Relaxed point defects in AgSiZnLiO4 (I-4)

Each is one defect in a periodic cell, named by the atoms that it adds and removes. Nearby atoms may have rearranged, and its site needn't be the most stable one. Unless it was free, the lattice is the bulk crystal's, which may come from another functional.

One O vacancy (Ag8Li8O31Si8Zn8, charge +2), loosely relaxed in r2SCAN:
63
Lattice="-9.6962 0 0 0 -9.6962 0 -4.8481 -4.8481 7.7845" pbc="T T T"
Si -7.264 -7.29 0.03
Si -7.257 -2.413 0.005
Ag -4.832 -4.826 0.062
O -6.307 -8.197 0.999
O -1.449 -8.141 0.96
O -8.191 -6.361 1.03
O -3.37 -6.351 0.951
O -6.321 -3.342 0.974
O -1.467 -3.34 0.963
O -8.181 -1.478 0.985
O -3.35 -1.523 0.97
Zn -9.878 -6.914 1.678
Li -7.008 -9.849 1.761
Li -2.443 -9.659 1.873
Zn -9.657 -2.452 1.853
Zn -4.794 -2.482 1.929
Zn -4.832 -7.248 1.959
Li -7.235 -4.833 1.976
Li -2.473 -4.788 1.959
O -10.486 -10.513 2.746
O -5.715 -10.691 2.87
O -3.92 -8.757 2.876
O -5.717 -5.774 2.916
O -10.682 -5.738 2.944
O -8.802 -3.885 2.896
O -3.872 -3.845 3.008
Si -4.841 -9.708 3.834
Ag -7.216 -2.465 3.82
Ag -2.467 -7.266 3.873
Si -9.705 -4.819 3.886
Si -4.82 -4.832 3.917
Ag -7.266 -7.247 4.002
Ag -12.042 -12.056 4.065
Si -10.033 -10.062 4.193
O -3.895 -10.597 4.848
O -5.853 -8.804 4.769
O -8.749 -5.782 4.814
O -8.759 -10.688 4.887
O -10.718 -8.834 4.919
O -3.891 -5.756 4.901
O -10.632 -3.909 4.894
O -5.795 -3.943 4.889
Li -4.868 -12.147 5.815
Zn -7.272 -9.69 5.844
Li -9.695 -7.267 5.85
Li -4.843 -7.232 5.827
Zn -7.262 -4.856 5.825
Zn -12.128 -4.857 5.863
Li -9.7 -12.258 5.997
Zn -12.259 -9.706 5.999
O -13.03 -13.058 6.824
O -8.174 -13.108 6.816
O -11.215 -11.163 6.834
O -6.366 -11.176 6.771
O -13.082 -8.182 6.843
O -8.177 -8.223 6.775
O -11.198 -6.334 6.792
O -6.353 -6.332 6.781
Ag -4.898 -9.68 7.702
Si -7.288 -12.116 7.755
Si -7.264 -7.275 7.763
Ag -9.675 -4.889 7.781
Ag -4.849 -4.854 7.778

One Zn vacancy (Ag8Li8O32Si8Zn7, charge -2), relaxed in r2SCAN:
63
Lattice="-9.6962 0 0 0 -9.6962 0 -4.8481 -4.8481 7.7845" pbc="T T T"
Si -2.496 -7.314 -0.001
Ag -9.661 -9.428 0.41
Ag -9.732 -5.124 0.42
O -6.226 -8.195 0.927
O -3.466 -6.351 0.924
O -1.46 -3.339 0.898
O -8.233 -1.51 0.899
O -1.742 -8.319 0.993
O -7.946 -6.228 0.993
O -6.323 -3.305 0.972
O -3.373 -1.546 0.97
Li -7.21 -9.728 1.906
Li -2.494 -4.817 1.907
Zn -9.697 -2.423 1.878
Zn -4.85 -2.424 1.944
Li -2.459 -9.762 1.981
Zn -4.846 -7.272 2.011
Li -7.244 -4.782 1.98
O -5.727 -10.644 2.916
O -8.649 -9.015 2.901
O -10.743 -5.523 2.897
O -3.967 -3.896 2.92
O -10.617 -10.741 2.964
O -3.932 -8.734 2.991
O -5.76 -5.808 2.987
O -8.774 -3.804 2.964
Ag -11.849 -7.306 3.48
Ag -7.537 -7.236 3.477
Si -9.656 -9.771 3.89
Si -4.862 -9.689 3.938
Si -4.833 -4.855 3.938
Si -9.734 -4.774 3.891
Ag -7.248 -12.069 3.955
Ag -12.141 -2.477 3.962
O -10.628 -8.818 4.816
O -8.765 -5.733 4.817
O -3.92 -10.624 4.898
O -5.837 -8.784 4.874
O -3.86 -5.762 4.875
O -5.776 -3.922 4.899
O -8.777 -10.653 4.972
O -10.613 -3.894 4.972
Li -9.701 -7.275 5.731
Li -9.695 -12.122 5.837
Zn -12.115 -9.689 5.829
Zn -7.264 -9.705 5.844
Li -4.852 -7.273 5.836
Zn -7.28 -4.858 5.828
Zn -12.128 -4.842 5.845
Li -4.852 -12.121 5.942
O -8.225 -13.04 6.701
O -11.163 -11.201 6.703
O -13.034 -8.259 6.796
O -8.199 -8.202 6.775
O -11.192 -6.344 6.776
O -6.358 -6.286 6.797
O -13.001 -13.052 6.857
O -6.39 -11.189 6.859
Ag -9.747 -9.673 7.713
Si -12.128 -7.288 7.734
Si -7.264 -7.259 7.734
Ag -9.643 -4.871 7.72
Si -12.044 -12.082 7.782

One Si vacancy (Ag8Li8O32Si7Zn8, charge -4), loosely relaxed in r2SCAN:
63
Lattice="-9.6962 0 0 0 -9.6962 0 -4.8481 -4.8481 7.7845" pbc="T T T"
Si -7.255 -2.478 0.012
Ag -9.698 -9.696 0.43
O -6.263 -8.147 0.907
O -8.193 -6.3 0.939
O -3.452 -6.269 0.897
O -6.253 -3.425 0.916
O -1.499 -3.391 0.948
O -3.439 -1.555 0.896
O -1.597 -8.064 1.09
O -8.106 -1.626 1.1
Li -7.235 -9.763 1.926
Li -2.473 -9.623 1.913
Zn -4.856 -7.218 1.914
Li -7.275 -4.866 1.913
Li -2.428 -4.83 1.91
Zn -4.838 -2.48 1.916
Zn -9.726 -7.351 2.101
Zn -9.669 -2.333 2.125
O -10.839 -10.665 2.505
O -8.568 -8.717 2.507
O -5.701 -10.67 2.889
O -3.973 -8.701 2.903
O -10.628 -5.773 2.916
O -5.777 -5.797 2.937
O -8.778 -3.931 2.911
O -3.912 -3.9 2.941
Ag -11.964 -11.976 3.776
Ag -7.426 -7.422 3.777
Si -4.842 -9.69 3.88
Si -9.701 -4.852 3.898
Si -4.843 -4.853 3.887
Ag -7.396 -11.984 3.995
Ag -11.947 -7.451 4.014
O -3.894 -5.785 4.834
O -5.79 -3.922 4.839
O -3.925 -10.619 4.867
O -5.765 -8.767 4.865
O -8.714 -5.715 4.883
O -10.683 -3.987 4.884
O -8.71 -10.841 5.247
O -10.656 -8.58 5.303
Zn -12.041 -9.728 5.677
Zn -7.357 -9.667 5.662
Li -9.765 -12.159 5.848
Li -4.867 -12.121 5.867
Li -4.832 -7.27 5.867
Li -9.627 -7.227 5.871
Zn -12.177 -4.86 5.865
Zn -7.218 -4.841 5.86
O -11.317 -11.294 6.689
O -8.059 -8.106 6.685
O -6.303 -11.194 6.832
O -13.09 -8.192 6.84
O -13.121 -13.143 6.871
O -8.143 -13.13 6.871
O -11.251 -6.26 6.884
O -6.269 -6.248 6.873
Ag -9.693 -9.695 7.347
Si -12.174 -12.142 7.775
Si -7.293 -12.062 7.783
Ag -4.851 -9.694 7.782
Si -7.214 -7.252 7.775
Ag -9.695 -4.844 7.778

One Si vacancy (Ag8Li8O32Si7Zn8, charge -3, atomic moments summing to 0.9 μB), loosely relaxed in r2SCAN:
63
Lattice="-9.6962 0 0 0 -9.6962 0 -4.8481 -4.8481 7.7845" pbc="T T T"
Si -7.341 -7.312 0.001
Ag -9.705 -4.844 0.018
Si -2.343 -2.379 0.002
Ag -9.697 -9.709 0.501
O -3.496 -6.238 0.823
O -6.271 -8.154 0.92
O -6.208 -3.457 0.855
O -3.424 -1.539 0.906
O -8.21 -6.311 0.952
O -1.476 -3.367 0.967
O -1.628 -8.037 1.089
O -8.084 -1.666 1.118
Li -7.223 -9.754 1.901
Li -2.472 -9.631 1.909
Zn -4.846 -7.218 1.904
Li -7.259 -4.868 1.921
Li -2.442 -4.828 1.913
Zn -4.839 -2.475 1.906
Zn -9.726 -7.318 2.039
Zn -9.689 -2.347 2.104
O -8.604 -8.729 2.485
O -10.82 -10.65 2.573
O -5.718 -10.665 2.881
O -3.945 -8.695 2.903
O -5.779 -5.809 2.926
O -8.777 -3.916 2.948
O -3.918 -3.9 2.923
O -10.633 -5.792 2.951
Ag -11.98 -12.002 3.778
Ag -7.465 -7.432 3.772
Si -4.841 -9.683 3.858
Si -9.701 -4.855 3.92
Si -4.847 -4.856 3.871
Ag -7.438 -11.936 3.994
Ag -11.897 -7.497 4.032
O -5.762 -8.745 4.83
O -3.887 -5.79 4.81
O -5.802 -3.916 4.811
O -3.942 -10.622 4.851
O -8.709 -5.729 4.891
O -10.681 -3.988 4.903
O -8.693 -10.79 5.355
O -10.65 -8.629 5.412
Zn -12.121 -9.74 5.726
Zn -7.261 -9.654 5.712
Li -4.83 -7.244 5.848
Li -9.776 -12.176 5.856
Li -4.863 -12.147 5.851
Li -9.613 -7.205 5.899
Zn -12.197 -4.856 5.861
Zn -7.201 -4.848 5.852
O -11.35 -11.305 6.692
O -8.016 -8.091 6.69
O -8.142 -13.127 6.835
O -6.291 -11.195 6.815
O -13.095 -8.199 6.826
O -13.142 -13.164 6.894
O -11.259 -6.266 6.864
O -6.239 -6.219 6.897
Ag -9.683 -9.701 7.198
Si -7.31 -12.053 7.754
Si -12.092 -7.341 7.783
Ag -9.696 -4.841 7.765

One interstitial O atom (Ag8Li8O33Si8Zn8, charge -2), loosely relaxed in r2SCAN:
65
Lattice="-9.6962 0 0 0 -9.6962 0 -4.8481 -4.8481 7.7845" pbc="T T T"
Si -7.261 -7.288 0.019
Si -2.432 -7.287 0.02
Ag -9.706 -4.933 0.023
Si -7.262 -2.431 0.05
Ag -4.883 -9.747 0.089
O -3.667 -3.69 0.719
O -1.298 -3.297 0.833
O -1.388 -8.164 0.932
O -3.248 -1.316 0.9
O -6.297 -8.163 1.01
O -8.172 -6.348 1.001
O -8.165 -1.417 0.97
O -3.329 -6.462 1.087
O -6.433 -3.335 1.104
Li -2.581 -4.723 1.838
Zn -9.675 -2.359 1.838
Li -2.374 -9.653 1.864
Zn -4.718 -2.544 1.891
Li -7.232 -9.69 1.985
Zn -4.835 -7.255 2.017
Zn -9.682 -7.243 1.964
Li -7.26 -4.82 2.01
O -10.576 -10.572 2.825
O -5.655 -10.711 2.879
O -3.883 -8.765 2.939
O -8.75 -8.699 2.933
O -10.617 -5.757 2.882
O -8.836 -3.817 2.931
O -5.719 -5.767 2.991
O -3.906 -3.835 3.318
Ag -2.325 -2.326 3.7
Si -4.787 -9.753 3.885
Si -9.686 -9.672 3.856
Ag -2.454 -7.177 3.861
Si -9.746 -4.788 3.878
Ag -7.187 -2.445 3.861
Ag -7.216 -7.221 4.022
Si -4.879 -4.864 4.079
O -8.774 -10.651 4.797
O -5.751 -8.872 4.848
O -10.679 -8.786 4.811
O -3.852 -10.647 4.894
O -8.817 -5.691 4.854
O -10.723 -3.926 4.871
O -3.967 -5.842 5.035
O -5.9 -3.998 5.017
Li -9.685 -12.167 5.8
Li -4.855 -12.156 5.839
Zn -12.134 -9.656 5.836
Zn -7.31 -9.715 5.82
Li -9.709 -7.258 5.759
Zn -12.13 -4.885 5.871
Li -4.94 -7.354 5.954
Zn -7.366 -4.953 5.985
O -8.025 -7.998 6.256
O -8.225 -13.061 6.839
O -11.227 -11.22 6.761
O -6.414 -11.176 6.786
O -11.19 -6.376 6.81
O -6.359 -6.351 6.84
O -13.027 -13.092 6.856
O -13.027 -8.227 6.852
Ag -9.821 -9.837 7.572
Ag -4.904 -4.927 7.711
Si -7.422 -7.417 7.758

One interstitial O atom (Ag8Li8O33Si8Zn8, charge -1, atomic moments summing to 0.9 μB), loosely relaxed in r2SCAN:
65
Lattice="-9.6962 0 0 0 -9.6962 0 -4.8481 -4.8481 7.7845" pbc="T T T"
Si -7.262 -7.281 0.023
Si -2.438 -7.289 0.009
Ag -9.691 -4.912 0.033
Si -2.539 -2.545 0.004
Si -7.261 -2.436 0.016
Ag -4.869 -9.741 0.079
O -3.657 -3.679 0.731
O -1.422 -8.167 0.949
O -1.298 -3.283 0.865
O -3.252 -1.34 0.942
O -6.294 -8.162 1.003
O -8.182 -6.352 1.006
O -3.384 -6.43 1.018
O -6.389 -3.368 1.026
O -8.164 -1.442 0.958
Li -2.372 -9.655 1.901
Li -2.551 -4.758 1.861
Zn -4.744 -2.504 1.912
Zn -9.654 -2.359 1.875
Li -7.25 -9.68 1.963
Zn -9.684 -7.258 1.96
Zn -4.841 -7.262 2.02
Li -7.263 -4.827 1.999
O -5.686 -10.69 2.867
O -10.573 -10.584 2.851
O -3.886 -8.76 2.934
O -10.621 -5.766 2.879
O -8.815 -3.836 2.928
O -8.753 -8.702 2.951
O -5.725 -5.773 2.982
O -3.92 -3.828 3.254
Ag -12.02 -12.035 3.762
Si -9.686 -9.675 3.878
Si -4.803 -9.742 3.87
Ag -2.447 -7.191 3.88
Si -9.736 -4.805 3.87
Ag -7.198 -2.439 3.858
Ag -7.228 -7.229 4.081
Si -4.877 -4.855 4.052
O -8.773 -10.646 4.834
O -10.675 -8.796 4.847
O -5.766 -8.848 4.833
O -8.8 -5.72 4.841
O -3.886 -10.649 4.881
O -10.698 -3.937 4.872
O -3.956 -5.816 5.015
O -5.885 -3.983 5
Li -9.695 -12.173 5.801
Li -4.851 -12.153 5.846
Zn -7.262 -9.759 5.788
Zn -12.161 -9.675 5.817
Li -9.731 -7.245 5.751
Li -4.913 -7.337 5.931
Zn -12.124 -4.871 5.87
Zn -7.361 -4.915 5.951
O -8.062 -8.067 6.346
O -8.223 -13.063 6.823
O -11.217 -11.185 6.789
O -6.392 -11.183 6.8
O -13.032 -8.223 6.82
O -11.185 -6.364 6.8
O -6.399 -6.364 6.807
O -13.022 -13.084 6.85
Ag -9.777 -9.794 7.575
Ag -4.918 -4.928 7.714

One interstitial Ag atom (Ag9Li8O32Si8Zn8, charge +1), loosely relaxed in r2SCAN:
65
Lattice="-9.6962 0 0 0 -9.6962 0 -4.8481 -4.8481 7.7845" pbc="T T T"
O -3.585 -6.603 0.78
O -1.263 -3.096 0.774
O -1.514 -8.223 0.88
O -3.328 -1.468 0.883
O -6.386 -8.224 0.959
O -8.24 -6.356 0.973
O -6.293 -3.338 0.971
O -8.146 -1.475 0.958
Ag -2.401 -4.86 1.198
Li -2.427 -9.694 1.885
Zn -9.733 -7.32 1.863
Li -7.277 -4.852 1.904
Zn -4.803 -2.374 1.868
Li -7.27 -9.697 1.952
Zn -4.943 -7.339 1.969
Zn -9.599 -2.359 1.957
O -5.745 -10.666 2.901
O -10.589 -10.61 2.874
O -3.949 -8.784 2.881
O -8.791 -8.73 2.897
O -10.611 -5.898 2.941
O -5.738 -5.769 2.874
O -8.806 -3.926 2.868
O -3.922 -3.806 2.929
Li -2.423 -4.846 3.57
Ag -7.258 -7.282 3.836
Si -9.68 -4.891 3.849
Si -4.855 -4.804 3.846
Ag -7.29 -2.414 3.83
Ag -12.104 -11.938 3.879
Si -9.683 -9.683 3.879
Si -4.855 -9.712 3.884
Ag -2.443 -7.452 3.89
O -3.777 -5.679 4.744
O -10.766 -4.018 4.739
O -8.748 -10.62 4.841
O -5.794 -8.776 4.842
O -8.749 -5.781 4.83
O -5.779 -3.901 4.822
O -3.924 -10.592 4.907
O -10.614 -8.802 4.899
Zn -7.262 -4.842 5.669
Li -9.733 -12.137 5.79
Li -4.865 -12.138 5.789
Zn -7.275 -9.694 5.787
Li -9.673 -7.257 5.789
Li -4.818 -7.254 5.79
Zn -12.111 -9.699 5.85
Zn -12.119 -4.85 6.031
O -8.234 -13.172 6.638
O -6.308 -6.217 6.643
O -6.431 -11.246 6.71
O -8.115 -8.142 6.707
O -13.06 -13.032 6.777
O -11.207 -11.184 6.806
O -13.02 -8.211 6.802
O -11.171 -6.361 6.772
Si -7.342 -12.251 7.639
Ag -4.815 -9.788 7.599
Ag -9.705 -9.61 7.628
Si -7.206 -7.14 7.639
Ag -9.719 -14.521 7.765
Si -12.143 -12.112 7.779
Si -12.087 -7.281 7.775
Ag -14.515 -4.874 7.776

One interstitial Si atom (Ag8Li8O32Si9Zn8, charge +4), loosely relaxed in r2SCAN:
65
Lattice="-9.6962 0 0 0 -9.6962 0 -4.8481 -4.8481 7.7845" pbc="T T T"
Ag -0.09 -9.675 0.082
Si -2.387 -2.277 0.078
O -6.462 -8.305 0.801
O -8.217 -6.358 0.92
O -3.073 -6.021 0.861
O -1.452 -8.081 1.032
O -6.329 -3.24 0.993
O -8.336 -1.526 0.951
O -3.314 -1.354 1.007
Si -2.998 -4.435 1.072
O -1.639 -3.416 1.164
Zn -4.989 -2.055 1.719
Li -7.392 -9.691 1.896
Li -7.366 -4.863 1.92
Li -2.392 -9.583 1.961
Zn -5.222 -7.451 1.956
Zn -9.588 -7.29 1.974
Zn -9.602 -2.4 2.154
O -3.827 -4.076 2.462
O -5.794 -5.809 2.72
O -4.032 -8.682 2.79
O -10.577 -10.604 2.935
O -5.879 -10.541 2.889
O -8.76 -3.947 2.948
O -8.719 -8.739 2.989
O -10.47 -5.958 3.088
Li -2.283 -4.999 3.507
Si -4.839 -4.898 3.653
Si -4.887 -9.635 3.819
Ag -2.404 -7.541 3.826
Ag -7.291 -2.402 3.848
Si -9.664 -9.673 3.941
Ag -12.069 -12.027 4.021
Ag -7.331 -7.211 4.015
Si -9.608 -4.892 3.974
O -3.741 -5.692 4.553
O -5.682 -3.905 4.61
O -3.909 -10.576 4.717
O -5.786 -8.722 4.848
O -10.762 -4.022 4.774
O -8.745 -10.612 4.936
O -10.593 -8.784 4.959
O -8.663 -5.661 5.064
Zn -7.149 -9.838 5.628
Li -4.819 -12.113 5.657
Zn -12.195 -9.671 5.749
Li -9.681 -12.128 5.821
Li -4.797 -7.267 5.766
Li -9.901 -7.148 5.752
Zn -7.104 -4.705 5.801
Zn -12.22 -4.839 5.965
O -11.327 -11.309 6.61
O -13.222 -13.083 6.729
O -6.179 -11.145 6.716
O -6.358 -6.425 6.742
O -8.082 -12.952 6.815
O -13.044 -8.203 6.768
O -11.266 -6.272 6.831
O -8.208 -8.471 7.414
Ag -9.655 -4.744 7.602
Si -12.248 -12.167 7.67
Si -7.087 -12.041 7.721
Ag -10.265 -9.792 7.69
Ag -14.465 -9.657 7.717
Si -12.188 -7.242 7.776

One interstitial Si atom (Ag8Li8O32Si9Zn8, charge +3, atomic moments summing to 0.6 μB), loosely relaxed in r2SCAN:
65
Lattice="-9.6962 0 0 0 -9.6962 0 -4.8481 -4.8481 7.7845" pbc="T T T"
Ag -0.093 -9.697 0.028
Si -2.365 -2.308 0.05
O -6.459 -8.265 0.816
O -8.233 -6.339 0.92
O -3.047 -6.046 0.928
O -1.438 -8.104 1.025
Si -3.101 -4.425 1.034
O -6.351 -3.269 0.979
O -8.328 -1.53 0.961
O -3.316 -1.372 0.95
O -1.685 -3.434 1.183
Zn -4.984 -2.097 1.711
Li -7.38 -9.677 1.892
Li -2.387 -9.606 1.946
Zn -5.104 -7.379 1.858
Li -7.359 -4.858 1.935
Zn -9.595 -7.288 1.978
Zn -9.605 -2.413 2.152
O -3.826 -4.051 2.513
O -4.023 -8.685 2.767
O -5.791 -5.816 2.76
O -10.573 -10.608 2.939
O -5.869 -10.545 2.852
O -8.725 -8.743 2.985
O -8.755 -3.955 2.972
O -10.464 -5.971 3.119
Li -2.277 -4.981 3.497
Si -4.835 -4.891 3.68
Si -4.896 -9.629 3.793
Ag -2.414 -7.541 3.826
Ag -7.281 -12.077 3.867
Si -9.659 -9.677 3.946
Ag -12.102 -12.024 3.965
Ag -7.327 -7.194 3.978
Si -9.609 -4.896 3.998
O -3.737 -5.689 4.58
O -5.684 -3.901 4.635
O -3.925 -10.564 4.711
O -5.791 -8.719 4.822
O -10.758 -4.009 4.787
O -8.735 -10.612 4.934
O -10.592 -8.783 4.958
O -8.669 -5.662 5.093
Li -4.82 -12.094 5.661
Zn -7.168 -9.775 5.688
Zn -12.202 -9.663 5.745
Li -4.8 -7.283 5.743
Li -9.697 -12.121 5.822
Li -9.885 -7.166 5.769
Zn -7.104 -4.701 5.824
Zn -12.211 -4.826 5.974
O -11.359 -11.28 6.603
O -13.225 -13.074 6.74
O -6.189 -11.153 6.718
O -6.323 -6.439 6.728
O -8.094 -12.951 6.838
O -13.065 -8.206 6.767
O -11.274 -6.288 6.821
O -8.139 -8.489 7.276
Ag -9.679 -4.748 7.624
Si -12.256 -12.147 7.676
Si -7.085 -12.043 7.736
Ag -10.189 -9.876 7.767
Ag -14.514 -9.629 7.756
Si -12.197 -7.253 7.771

O in place of one Li atom (Ag8Li7O33Si8Zn8, charge +1), loosely relaxed in r2SCAN:
64
Lattice="-9.6962 0 0 0 -9.6962 0 -4.8481 -4.8481 7.7845" pbc="T T T"
Ag -0.019 -9.68 0.027
Si -2.423 -7.264 0.03
Si -7.26 -7.284 0.096
Ag -9.706 -4.926 0.08
Si -7.336 -2.467 0.084
O -6.269 -3.318 0.942
O -3.38 -1.516 0.901
O -6.298 -8.236 1.021
O -1.471 -8.156 1.019
O -3.399 -6.345 0.97
O -1.489 -3.371 0.959
O -8.208 -1.492 1.025
O -8.195 -6.374 1.073
Li -2.393 -9.705 1.898
Li -2.402 -4.877 1.948
Zn -9.709 -2.493 1.879
Zn -4.799 -2.424 1.926
Li -7.275 -9.676 2.009
Zn -4.838 -7.257 1.956
Zn -9.72 -7.246 2.032
Li -7.265 -4.91 2.033
O -10.592 -10.714 2.756
O -5.681 -10.606 2.871
O -8.824 -8.761 2.928
O -8.763 -3.861 2.855
O -3.913 -3.911 2.877
O -3.848 -8.661 3.025
O -10.605 -5.78 2.975
O -5.755 -5.841 2.96
Si -9.742 -9.788 3.801
Ag -2.417 -2.383 3.799
Si -4.811 -9.688 3.909
Si -4.817 -4.863 3.852
Si -9.641 -4.812 3.881
Ag -7.208 -2.442 3.852
Ag -7.393 -7.344 4.142
Ag -12.132 -7.423 4.267
O -10.884 -9.062 4.708
O -8.784 -10.658 4.814
O -3.789 -5.77 4.803
O -8.534 -5.592 4.766
O -3.916 -10.649 4.886
O -5.792 -8.798 4.863
O -10.575 -3.871 4.866
O -5.686 -3.933 4.882
Zn -12.19 -4.545 5.664
Zn -7.279 -9.771 5.792
O -10.793 -6.732 5.754
Li -9.658 -12.128 5.858
Li -4.859 -12.109 5.871
Li -4.9 -7.305 5.871
Zn -7.176 -4.803 5.869
Zn -12.182 -9.823 5.959
O -8.165 -13.087 6.845
O -6.361 -11.194 6.805
O -8.092 -8.296 6.769
O -13.029 -8.223 6.827
O -6.312 -6.334 6.811
O -13.057 -13.019 6.878
O -11.173 -11.192 6.917
O -11.427 -6.098 6.896
Ag -9.647 -9.629 7.584
Si -7.258 -7.302 7.743
Ag -9.676 -14.529 7.773

O in place of one Li atom (Ag8Li7O33Si8Zn8, charge -1), loosely relaxed in r2SCAN:
64
Lattice="-9.6962 0 0 0 -9.6962 0 -4.8481 -4.8481 7.7845" pbc="T T T"
Ag -9.665 -9.706 0.038
Si -2.389 -7.238 0.001
Ag -9.679 -4.877 0.029
Ag -4.635 -9.571 0.118
Si -7.274 -7.246 0.062
O -8.229 -1.573 0.923
O -3.364 -1.585 0.93
O -6.324 -8.175 1.012
O -1.454 -8.163 0.98
O -3.366 -6.34 0.954
O -6.354 -3.354 0.993
O -1.474 -3.383 0.998
O -8.21 -6.35 1.057
Zn -9.649 -2.498 1.839
Li -7.276 -9.735 1.888
Li -2.368 -9.698 1.944
Li -2.423 -4.865 1.926
Zn -4.842 -2.477 1.877
Zn -9.692 -7.273 2.017
Zn -4.815 -7.249 1.956
Li -7.25 -4.853 1.981
O -10.567 -10.74 2.776
O -5.725 -10.65 2.821
O -8.802 -8.81 2.881
O -3.886 -8.753 2.882
O -10.577 -5.761 2.929
O -8.754 -3.879 2.877
O -3.921 -3.915 2.899
O -5.744 -5.828 2.956
Si -9.714 -9.803 3.817
Si -4.824 -9.713 3.817
Ag -7.207 -2.449 3.819
Ag -2.405 -2.404 3.796
Si -4.831 -4.853 3.887
Si -9.64 -4.812 3.888
Ag -11.999 -7.259 4.016
Ag -7.397 -7.331 4.05
O -10.794 -9.042 4.731
O -8.736 -10.683 4.801
O -3.928 -10.661 4.813
O -5.778 -8.807 4.787
O -8.613 -5.632 4.82
O -3.856 -5.731 4.877
O -10.598 -3.886 4.855
O -5.744 -3.922 4.876
Zn -7.235 -9.776 5.74
Zn -12.177 -4.625 5.726
Li -9.673 -12.107 5.847
Li -4.851 -12.105 5.831
Zn -12.197 -9.743 5.842
Li -4.85 -7.296 5.811
Zn -7.206 -4.843 5.868
O -10.885 -7.099 6.381
O -13.07 -12.983 6.845
O -8.119 -13.019 6.769
O -6.305 -11.166 6.804
O -8.023 -8.36 6.78
O -13.098 -8.24 6.798
O -6.321 -6.35 6.816
O -11.212 -11.158 6.86
O -11.338 -5.812 7.111
Ag -9.706 -9.571 7.565
Si -12.075 -7.304 7.703
Si -7.239 -7.341 7.753

O in place of one Li atom (Ag8Li7O33Si8Zn8, charge -3), loosely relaxed in r2SCAN:
64
Lattice="-9.6962 0 0 0 -9.6962 0 -4.8481 -4.8481 7.7845" pbc="T T T"
Ag -9.745 -4.902 0.207
Si -2.359 -2.52 0.153
O -6.352 -8.15 0.857
O -3.352 -6.313 0.943
O -6.521 -3.334 0.932
O -1.473 -8.134 0.988
O -8.248 -6.331 0.953
O -8.336 -1.469 0.968
O -3.122 -1.277 1.129
O -1.61 -3.211 1.517
Zn -4.754 -2.505 1.55
Li -7.276 -9.664 1.847
Zn -4.878 -7.23 1.826
Li -7.29 -4.813 1.929
Li -2.317 -9.592 1.983
Zn -9.723 -7.247 1.983
Li -2.532 -4.821 1.952
Zn -9.673 -2.397 2.004
O -5.699 -10.704 2.625
O -3.913 -8.69 2.768
O -10.554 -10.598 2.93
O -8.779 -8.697 2.91
O -5.848 -5.843 2.861
O -4.08 -3.903 2.856
O -10.603 -5.787 2.954
O -8.759 -3.878 2.957
Si -4.869 -9.704 3.616
Ag -2.522 -2.375 3.709
Ag -7.202 -12.017 3.75
Si -4.965 -4.855 3.82
Si -9.698 -9.634 3.895
Si -9.712 -4.805 3.915
Ag -12.168 -7.225 4.018
Ag -7.423 -7.209 4.199
O -5.944 -8.821 4.434
O -3.992 -10.556 4.721
O -10.743 -8.806 4.811
O -3.986 -5.716 4.809
O -5.914 -3.951 4.804
O -10.697 -3.883 4.844
O -8.727 -10.546 4.869
O -8.741 -5.637 4.902
Li -4.903 -12.12 5.707
Zn -12.272 -9.622 5.745
Zn -12.222 -4.776 5.746
Li -9.737 -12.138 5.81
Zn -7.183 -9.773 5.775
Li -5.198 -7.53 5.967
Zn -7.315 -4.797 5.952
O -13.134 -12.994 6.743
O -6.356 -11.364 6.674
O -11.326 -11.148 6.695
O -13.119 -8.139 6.702
O -8.306 -13.046 6.872
O -6.45 -6.231 6.886
O -11.424 -6.129 6.861
O -6.413 -8.593 6.982
Ag -9.815 -9.731 7.361
O -8.714 -7.973 7.605
Si -12.184 -12.093 7.721
Si -12.244 -7.22 7.74
Ag -9.593 -5.174 7.688
Ag -4.901 -4.819 7.704
Si -7.292 -12.118 7.765

O in place of one Li atom (Ag8Li7O33Si8Zn8, charge -2, atomic moments summing to 0.9 μB), loosely relaxed in r2SCAN:
64
Lattice="-9.6962 0 0 0 -9.6962 0 -4.8481 -4.8481 7.7845" pbc="T T T"
Si -2.369 -2.486 0.138
Ag -9.767 -4.888 0.187
O -6.36 -8.149 0.864
O -8.279 -6.327 0.941
O -3.384 -6.302 0.912
O -6.511 -3.354 0.911
O -1.49 -8.132 1.009
O -8.339 -1.477 0.953
O -3.113 -1.316 1.201
O -1.608 -3.21 1.492
Zn -4.799 -2.523 1.56
Li -7.281 -9.663 1.838
Zn -4.888 -7.234 1.833
Li -7.293 -4.826 1.925
Li -2.322 -9.562 2.013
Zn -9.719 -7.265 1.998
Li -2.527 -4.868 1.98
Zn -9.642 -2.384 2.029
O -5.702 -10.701 2.624
O -3.926 -8.686 2.783
O -4.07 -3.912 2.839
O -10.553 -10.612 2.944
O -8.779 -8.713 2.925
O -10.61 -5.785 2.934
O -5.846 -5.84 2.862
O -8.765 -3.885 2.938
Si -4.875 -9.71 3.629
Ag -2.541 -2.357 3.606
Ag -7.21 -12.021 3.744
Si -4.956 -4.858 3.819
Si -9.696 -9.644 3.915
Si -9.721 -4.806 3.904
Ag -12.151 -7.227 4.052
Ag -7.42 -7.206 4.165
O -5.947 -8.837 4.473
O -3.986 -10.579 4.717
O -10.744 -8.822 4.833
O -3.983 -5.718 4.814
O -10.712 -3.875 4.817
O -5.897 -3.938 4.795
O -8.732 -10.56 4.894
O -8.748 -5.638 4.891
Li -4.896 -12.13 5.711
Li -9.753 -12.154 5.816
Zn -7.169 -9.794 5.764
Zn -12.275 -9.644 5.753
Zn -12.207 -4.779 5.756
Zn -7.308 -4.792 5.898
Li -5.173 -7.49 5.952
O -13.121 -12.99 6.737
O -6.344 -11.353 6.706
O -11.311 -11.122 6.727
O -13.134 -8.158 6.712
O -8.295 -13.074 6.877
O -6.462 -6.211 6.902
O -11.406 -6.139 6.868
O -6.423 -8.593 7.018
Ag -9.747 -9.691 7.339
O -8.733 -7.858 7.524
Ag -4.894 -14.487 7.707
Si -12.184 -12.085 7.725
Si -12.242 -7.229 7.732
Ag -9.563 -5.179 7.706
Si -7.299 -12.127 7.773
